Relaxed structures: In0.125Ga0.875As/Al0.0625Ga0.9375As0.75Sb0.25 on GaAs(001)

Each layer is strained to the substrate's lattice, and an alloy is one quasirandom cell.

A superlattice of the two layers (Al2As43Ga42In4Sb5), relaxed in r2SCAN:
96
Lattice="7.9917 0 0 0 7.9917 0 0 0 34.8791" pbc="T T T"
Ga 0.029 4.023 0.636
Ga 3.968 4.032 0.674
In 0.004 7.978 0.684
Ga 3.99 7.957 0.711
As 6.004 4.099 2.03
As 1.99 4.006 2.138
As 2.08 0 2.229
As 5.906 7.89 2.169
Ga 2.013 2.019 3.608
In 5.984 2.035 3.592
Ga 2.006 5.98 3.613
Ga 5.983 5.96 3.612
As 3.995 5.973 5.046
As 7.991 5.988 5.033
As 0.088 2.002 5.102
As 3.911 2.011 5.121
Ga 0.015 4.008 6.49
Ga 3.981 4.008 6.488
Ga 0.012 7.978 6.485
Ga 3.982 7.975 6.483
As 5.991 0.001 7.901
As 2.011 4.008 7.901
As 5.98 3.995 7.882
As 1.998 7.98 7.921
Ga 2.013 2.015 9.316
Ga 5.976 2.012 9.319
Ga 2.01 5.979 9.313
Ga 5.974 5.98 9.315
As 0.002 2.091 10.697
As 0.01 5.907 10.676
As 3.99 1.999 10.779
As 3.976 5.992 10.754
Ga 0.018 4.013 12.195
Ga 3.983 4.01 12.198
In 0.033 7.983 12.198
Ga 3.962 7.976 12.192
As 5.996 4.082 13.584
As 5.896 7.899 13.631
As 2.003 3.995 13.664
As 2.093 0.006 13.76
Ga 2.026 2.023 15.145
In 5.978 1.996 15.117
Ga 2.017 5.972 15.131
Ga 5.974 5.993 15.104
As 7.98 6.012 16.522
As 0.088 1.975 16.622
As 4.006 5.989 16.569
As 3.919 1.998 16.67
Ga 7.938 4.018 17.943
Ga 4.052 4.019 18.003
Al 0.026 7.964 18.026
Ga 3.967 7.965 18.051
As 6.011 4.001 19.428
As 6.002 7.982 19.419
Sb 1.982 4.028 19.526
As 1.985 7.962 19.516
Ga 6.007 1.991 20.836
Ga 5.996 5.998 20.858
Ga 1.985 1.911 20.997
Ga 1.994 6.087 21.065
As 4.052 1.98 22.305
As 7.935 1.98 22.357
As 4.061 6.007 22.37
As 7.923 6.011 22.378
Ga 4.081 3.964 23.739
Ga 4.1 0.027 23.76
Ga 7.88 0.003 23.797
Ga 7.896 3.992 23.778
Sb 2.01 0.018 25.291
As 5.974 0.021 25.281
Sb 2.013 3.973 25.295
As 5.97 3.971 25.279
Ga 5.988 1.98 26.745
Ga 5.931 6.005 26.658
Ga 2.108 5.993 26.875
Ga 1.992 1.994 26.951
As 4.054 1.972 28.259
As 7.924 1.966 28.279
As 4.084 6.023 28.262
Sb 7.946 6.01 28.285
Ga 4.114 3.992 29.619
Ga 4.038 0.011 29.75
Ga 7.864 3.893 29.749
Al 7.967 0.101 29.853
Sb 2.039 3.969 31.143
As 2.029 0.039 31.199
As 5.94 3.973 31.22
As 5.974 0.024 31.264
Ga 5.963 5.98 32.64
Ga 2.014 6.065 32.638
Ga 2.053 1.941 32.732
Ga 5.941 2.014 32.692
As 7.986 2.077 34.046
As 0.007 5.928 33.998
As 3.973 6.012 34.1
As 4.004 1.982 34.199
